Relaxed structures: Fm-3m BaS(100) on Fm-3m SnTe(100)

5 cells of BaS(100) on 5 of SnTe(100), with [03-1] along [01-3]; the film is strained by −0.8% and −0.8% in the plane and +0.5% along its normal. The learned potential PET-MAD placed the film on the substrate, for up to three pairs of terminations. DFT then relaxed up to 6 Å on each side of the interface, with the rest of the substrate held and the rest of the film rigid, and the same atoms of each slab alone.

The interface (30 Ba, 30 S, 35 Sn and 35 Te atoms), relaxed in r2SCAN+rVV10:
130
Lattice="4.4811 8.9622 0 -8.9622 4.4811 0 0 0 51.84" pbc="T T F"
Te -2.251 2.232 6.74
Te -6.732 6.713 6.74
Te -2.25 6.714 6.74
Te 2.231 6.714 6.74
Te -2.251 11.195 6.74
Sn 0 0.02 6.844
Sn -4.481 4.501 6.844
Sn 0 4.501 6.844
Sn -4.481 8.982 6.844
Sn 0 8.982 6.844
Sn -2.249 2.244 9.761
Te -4.497 4.472 9.827
Te -0.016 4.472 9.827
Sn -6.73 6.725 9.761
Sn -2.249 6.725 9.761
Sn 2.232 6.725 9.761
Te -4.497 8.953 9.827
Te -0.016 8.953 9.827
Te 4.465 8.953 9.827
Sn -2.249 11.206 9.761
Sn 0 0 13.061
Te -2.24 2.24 13.061
Sn -4.481 4.481 13.061
Sn 0 4.481 13.061
Te -6.722 6.722 13.061
Te -2.24 6.722 13.061
Te 2.24 6.722 13.061
Sn -4.481 8.962 13.061
Sn 0 8.962 13.061
Te -2.24 11.203 13.061
Te 0 0 16.229
Sn -2.24 2.24 16.229
Te -4.481 4.481 16.229
Te 0 4.481 16.229
Sn -6.722 6.722 16.229
Sn -2.24 6.722 16.229
Sn 2.24 6.722 16.229
Te -4.481 8.962 16.229
Te 0 8.962 16.229
Sn -2.24 11.203 16.229
Sn 0 0 19.398
Te -2.24 2.24 19.398
Sn -4.481 4.481 19.398
Sn 0 4.481 19.398
Te -6.722 6.722 19.398
Te -2.24 6.722 19.398
Te 2.24 6.722 19.398
Sn -4.481 8.962 19.398
Sn 0 8.962 19.398
Te -2.24 11.203 19.398
Sn -6.713 6.714 22.56
Te 0.01 8.956 22.559
Sn -2.284 2.176 22.699
Te -4.462 4.486 22.666
Te -0.004 4.464 22.664
Sn -2.18 6.773 22.7
Sn 2.192 6.766 22.701
Te -4.484 8.966 22.66
Sn -2.174 11.143 22.699
Te -4.462 13.424 22.669
Sn -0.019 4.337 25.618
Sn -8.806 4.412 25.626
Sn -4.393 4.586 25.627
Sn -4.572 9 25.619
Te -2.254 2.221 25.74
Te -6.712 6.71 25.657
Te -2.208 6.732 25.739
Te 2.235 6.729 25.743
Te -2.216 11.164 25.736
Sn 0.037 8.935 26.157
S 0.042 8.912 28.821
Ba -3.98 3.139 29.084
Ba -0.413 5.715 29.078
Ba 3.236 8.449 29.082
Ba -3.15 9.363 29.079
S -0.838 2.642 29.248
S -3.556 6.208 29.247
Ba -6.679 6.665 29.201
S -6.22 9.788 29.245
S -2.655 12.507 29.25
Ba -0.851 2.64 32.328
S -3.996 3.05 32.285
S -0.397 5.801 32.281
Ba -3.542 6.211 32.328
S 3.149 8.464 32.283
Ba 0.044 8.907 32.311
S -3.062 9.347 32.281
Ba -6.223 9.801 32.327
Ba -2.652 12.492 32.329
S -6.677 6.666 32.375
S -0.853 2.633 35.526
Ba -3.99 3.081 35.526
Ba -0.405 5.769 35.526
S -3.542 6.218 35.526
Ba -6.679 6.666 35.526
Ba 3.18 8.458 35.526
S 0.043 8.906 35.526
Ba -3.094 9.354 35.526
S -6.23 9.802 35.526
S -2.646 12.491 35.526
Ba -0.853 2.633 38.737
S -3.99 3.081 38.737
S -0.405 5.769 38.737
Ba -3.542 6.218 38.737
S -6.679 6.666 38.737
S 3.18 8.458 38.737
Ba 0.043 8.906 38.737
S -3.094 9.354 38.737
Ba -6.23 9.802 38.737
Ba -2.646 12.491 38.737
S -0.85 2.635 41.961
Ba -3.986 3.082 41.953
Ba -0.401 5.771 41.953
S -3.539 6.22 41.961
Ba -6.674 6.667 41.953
Ba 3.184 8.459 41.953
S 0.046 8.908 41.961
Ba -3.089 9.356 41.953
S -6.228 9.805 41.961
S -2.643 12.493 41.961
Ba -0.849 2.628 45.105
S -3.984 3.078 45.095
S -0.4 5.767 45.095
Ba -3.537 6.213 45.105
S -6.673 6.663 45.095
S 3.185 8.456 45.095
Ba 0.048 8.901 45.105
S -3.088 9.352 45.095
Ba -6.226 9.798 45.105
Ba -2.641 12.486 45.105

The strained slab of Fm-3m BaS(100) alone (30 Ba and 30 S atoms), relaxed in r2SCAN+rVV10:
60
Lattice="4.4811 8.9622 0 -8.9622 4.4811 0 0 0 30.24" pbc="T T F"
Ba -3.983 3.075 7.146
Ba -0.398 5.762 7.144
Ba 3.188 8.451 7.144
Ba -3.088 9.347 7.146
S -0.845 2.628 7.156
S -3.533 6.212 7.156
Ba -6.672 6.658 7.153
S 0.052 8.902 7.153
S -6.222 9.798 7.156
S -2.637 12.486 7.156
Ba -0.851 2.632 10.299
S -3.988 3.079 10.293
S -0.402 5.769 10.292
Ba -3.538 6.215 10.299
S -6.676 6.665 10.295
S 3.182 8.458 10.292
Ba 0.047 8.904 10.298
S -3.09 9.353 10.293
Ba -6.227 9.802 10.299
Ba -2.644 12.487 10.3
S -0.851 2.631 13.518
Ba -3.988 3.079 13.518
Ba -0.403 5.768 13.518
S -3.54 6.216 13.518
Ba -6.676 6.664 13.518
Ba 3.182 8.456 13.518
S 0.045 8.904 13.518
Ba -3.092 9.353 13.518
S -6.228 9.801 13.518
S -2.643 12.489 13.518
Ba -0.851 2.631 16.729
S -3.988 3.079 16.729
S -0.403 5.768 16.729
Ba -3.54 6.216 16.729
S -6.676 6.664 16.729
S 3.182 8.456 16.729
Ba 0.045 8.904 16.729
S -3.092 9.353 16.729
Ba -6.228 9.801 16.729
Ba -2.643 12.489 16.729
Ba -3.984 3.08 19.944
Ba -0.399 5.769 19.944
Ba -6.672 6.665 19.944
Ba 3.186 8.458 19.944
Ba -3.087 9.354 19.944
S -0.848 2.633 19.953
S -3.537 6.218 19.953
S 0.048 8.907 19.953
S -6.226 9.803 19.953
S -2.641 12.491 19.953
Ba -0.846 2.626 23.096
S -3.982 3.076 23.087
S -0.397 5.765 23.087
Ba -3.535 6.211 23.096
S -6.671 6.661 23.087
S 3.187 8.454 23.087
Ba 0.05 8.9 23.096
S -3.086 9.35 23.087
Ba -6.224 9.796 23.096
Ba -2.639 12.484 23.096
